Relaxed structures: P4mm PbTiO3(100) on Fd-3m C(100)

2 cells of PbTiO3(100) on 5 of C(100), with [011] along [01-3]; the film is strained by +2.1% and −3.7% in the plane and +0.5% along its normal. The learned potential PET-MAD placed the film on the substrate, for up to three pairs of terminations. DFT then relaxed up to 6 Å on each side of the interface, with the rest of the substrate held and the rest of the film rigid, and the same atoms of each slab alone.

The strained slab of P4mm PbTiO3(100) alone (30 O, 10 Pb and 10 Ti atoms), relaxed in r2SCAN+rVV10:
50
Lattice="2.5165 5.0329 0 -5.0329 2.5165 0 0 0 30.72" pbc="T T F"
O 0.513 1.139 6.595
O -2.01 2.4 6.597
O 1.765 3.659 6.596
O -0.743 4.913 6.596
Ti -3.794 1.975 6.724
Ti -0.018 3.232 6.724
Pb -1.255 0.765 8.384
Pb -2.512 4.539 8.383
O -0.115 3.035 8.534
O -1.374 6.81 8.533
O 0.511 1.157 10.502
Ti -3.779 2.004 10.534
O -1.992 2.405 10.504
Ti -0.004 3.262 10.534
O 1.783 3.665 10.505
O -0.748 4.931 10.502
Pb -1.216 0.852 12.449
O -0.132 3.002 12.449
Pb -2.474 4.626 12.449
O -1.391 6.776 12.449
O 0.499 1.144 14.408
Ti -3.794 1.995 14.405
O -1.977 2.36 14.41
Ti -0.02 3.253 14.405
O 1.798 3.618 14.41
O -0.759 4.919 14.408
Pb -1.216 0.852 16.365
O -0.132 3.002 16.366
Pb -2.474 4.626 16.365
O -1.391 6.776 16.366
O 0.499 1.144 18.325
Ti -3.794 1.995 18.322
O -1.977 2.36 18.326
Ti -0.02 3.253 18.322
O 1.798 3.618 18.326
O -0.759 4.919 18.325
Pb -1.232 0.872 20.233
Pb -2.49 4.647 20.233
O -0.126 2.988 20.262
O -1.384 6.762 20.262
O 0.458 1.139 22.258
Ti -3.799 1.99 22.282
O -1.965 2.348 22.257
Ti -0.024 3.248 22.282
O -0.8 4.914 22.258
O -3.223 6.123 22.257
Pb -1.18 0.995 24.08
O -0.12 2.985 24.13
Pb -2.438 4.77 24.08
O -1.379 6.759 24.13

The interface (80 C, 10 H, 30 O, 10 Pb and 10 Ti atoms), relaxed in r2SCAN+rVV10:
140
Lattice="2.5165 5.0329 0 -5.0329 2.5165 0 0 0 48" pbc="T T F"
H -0.246 1.26 6.814
H -2.762 3.776 6.814
H -0.246 3.776 6.814
H -2.762 6.292 6.814
H -0.246 6.293 6.814
H -1.362 1.256 7.579
H -3.878 3.772 7.579
H -1.362 3.772 7.579
H 1.154 3.772 7.579
H -1.362 6.288 7.579
C -2.368 1.259 7.831
C 0.148 1.259 7.831
C -2.368 3.776 7.831
C 0.148 3.776 7.831
C -2.368 6.292 7.831
C -2.522 2.517 8.666
C -0.005 2.517 8.666
C -2.522 5.034 8.666
C -0.005 5.033 8.666
C 2.511 5.034 8.666
C -3.776 2.517 9.565
C -1.26 2.517 9.565
C 1.256 2.517 9.565
C -1.26 5.033 9.565
C 1.256 5.033 9.565
C -1.258 1.258 10.448
C -3.774 3.774 10.448
C -1.258 3.775 10.448
C 1.259 3.775 10.448
C -1.258 6.291 10.448
C -2.517 1.258 11.336
C 0 1.258 11.336
C -2.517 3.774 11.336
C 0 3.774 11.336
C -2.517 6.291 11.336
C 0 0 12.222
C -2.517 2.517 12.222
C 0 2.517 12.222
C -2.517 5.033 12.222
C 0 5.033 12.222
C -3.775 2.517 13.112
C -1.258 2.517 13.112
C 1.258 2.517 13.112
C -1.258 5.033 13.112
C 1.258 5.033 13.112
C -1.258 1.258 14.002
C -3.775 3.775 14.002
C -1.258 3.775 14.002
C 1.258 3.775 14.002
C -1.258 6.291 14.002
C -2.516 1.258 14.891
C 0 1.258 14.891
C -2.517 3.775 14.891
C 0 3.775 14.891
C -2.517 6.291 14.891
C 0 0 15.781
C -2.517 2.517 15.781
C 0 2.517 15.781
C -2.517 5.033 15.781
C 0 5.033 15.781
C -3.775 2.517 16.671
C -1.258 2.517 16.671
C 1.258 2.517 16.671
C -1.258 5.033 16.671
C 1.258 5.033 16.671
C -1.257 3.77 17.55
C -1.262 6.295 17.547
C -1.254 1.249 17.568
C -3.779 3.783 17.566
C 1.257 3.777 17.564
C -2.513 3.792 18.418
C -2.515 6.332 18.449
C -0.006 6.266 18.421
C 0.002 1.26 18.503
C -0.006 3.743 18.459
C -2.519 2.497 19.245
C -0.021 4.964 19.319
C -2.5 5.118 19.295
C -5.02 2.538 19.418
C -0.019 2.5 19.42
C -1.258 5.056 20.224
C -3.686 2.505 20.264
C -1.357 2.488 20.263
C 1.197 5.042 20.278
C -3.712 5.054 20.274
C -3.197 3.787 20.929
C -1.799 3.789 20.913
C -1.714 1.234 21.101
C 1.221 3.783 21.098
C -0.851 6.277 21.074
O 1.06 3.766 22.335
Pb -0.476 1.445 23.203
Pb -1.251 5.518 23.347
O -2.446 2.475 23.683
O 0.737 5.482 25.209
Ti -2.683 2.721 25.455
O -3.208 4.456 25.531
O -1.867 6.806 25.485
O -0.645 3.133 25.65
Ti 1.107 3.778 25.701
Pb -1.407 5.291 27.432
Pb -0.302 1.426 27.455
O -2.504 2.326 27.484
O 1.279 3.831 27.515
Ti -2.712 2.601 29.461
O -0.611 3.061 29.466
Ti 1.062 3.859 29.461
O -3.12 4.377 29.465
O 0.655 5.635 29.465
O -1.869 6.835 29.466
Pb -0.314 1.397 31.422
O -2.471 2.467 31.422
O 1.304 3.726 31.422
Pb -1.572 5.172 31.422
Ti -2.712 2.601 33.378
O -0.611 3.061 33.383
Ti 1.062 3.859 33.378
O -3.12 4.377 33.382
O 0.655 5.635 33.382
O -1.869 6.835 33.383
Pb -0.314 1.397 35.339
O -2.471 2.467 35.339
O 1.304 3.726 35.339
Pb -1.572 5.172 35.339
Ti -2.725 2.597 37.255
O -0.621 3.098 37.278
Ti 1.049 3.856 37.255
O -3.131 4.377 37.279
O 0.643 5.635 37.279
O -1.879 6.872 37.278
O -2.503 2.479 39.247
O 1.272 3.738 39.247
Pb -0.244 1.368 39.39
Pb -1.503 5.142 39.39
Ti -2.708 2.592 41.06
Ti 1.067 3.85 41.06
O -0.614 3.118 41.195
O -3.137 4.364 41.201
O 0.638 5.623 41.201
O -1.872 6.892 41.195

The strained slab of P4mm PbTiO3(100) alone (30 O, 10 Pb and 10 Ti atoms), relaxed in r2SCAN+rVV10:
50
Lattice="2.5165 5.0329 0 -5.0329 2.5165 0 0 0 30.72" pbc="T T F"
Pb -0.457 1.623 6.594
O -2.451 2.781 6.593
O 1.068 3.533 6.594
Pb -1.84 5.151 6.594
Ti -2.831 2.649 8.434
Ti 0.951 3.921 8.433
O 0.306 5.647 8.354
O -2.085 7.148 8.36
O -0.65 2.907 8.54
O -2.985 4.528 8.538
O -2.597 2.506 10.441
O 1.194 3.802 10.441
Pb -0.395 1.469 10.491
Pb -1.661 5.23 10.488
Ti -2.825 2.665 12.389
O -0.723 3.124 12.394
Ti 0.95 3.923 12.389
O -3.232 4.441 12.393
O 0.542 5.699 12.393
O -1.982 6.899 12.394
Pb -0.427 1.461 14.35
Pb -1.685 5.236 14.35
O -2.584 2.531 14.35
O 1.191 3.789 14.35
Ti -2.825 2.665 16.306
O -0.723 3.124 16.311
Ti 0.95 3.923 16.306
O -3.232 4.441 16.309
O 0.542 5.699 16.309
O -1.982 6.899 16.311
Pb -0.427 1.461 18.267
O -2.584 2.531 18.267
O 1.191 3.789 18.267
Pb -1.685 5.236 18.267
Ti -2.838 2.661 20.183
O -0.733 3.161 20.206
Ti 0.937 3.919 20.183
O -3.244 4.441 20.206
O 0.531 5.699 20.206
O -1.991 6.936 20.206
O -2.616 2.543 22.175
O 1.159 3.801 22.175
Pb -0.357 1.431 22.318
Pb -1.615 5.206 22.318
Ti -2.821 2.656 23.988
Ti 0.954 3.914 23.988
O -0.727 3.181 24.123
O -3.249 4.428 24.128
O 0.525 5.686 24.128
O -1.985 6.956 24.123
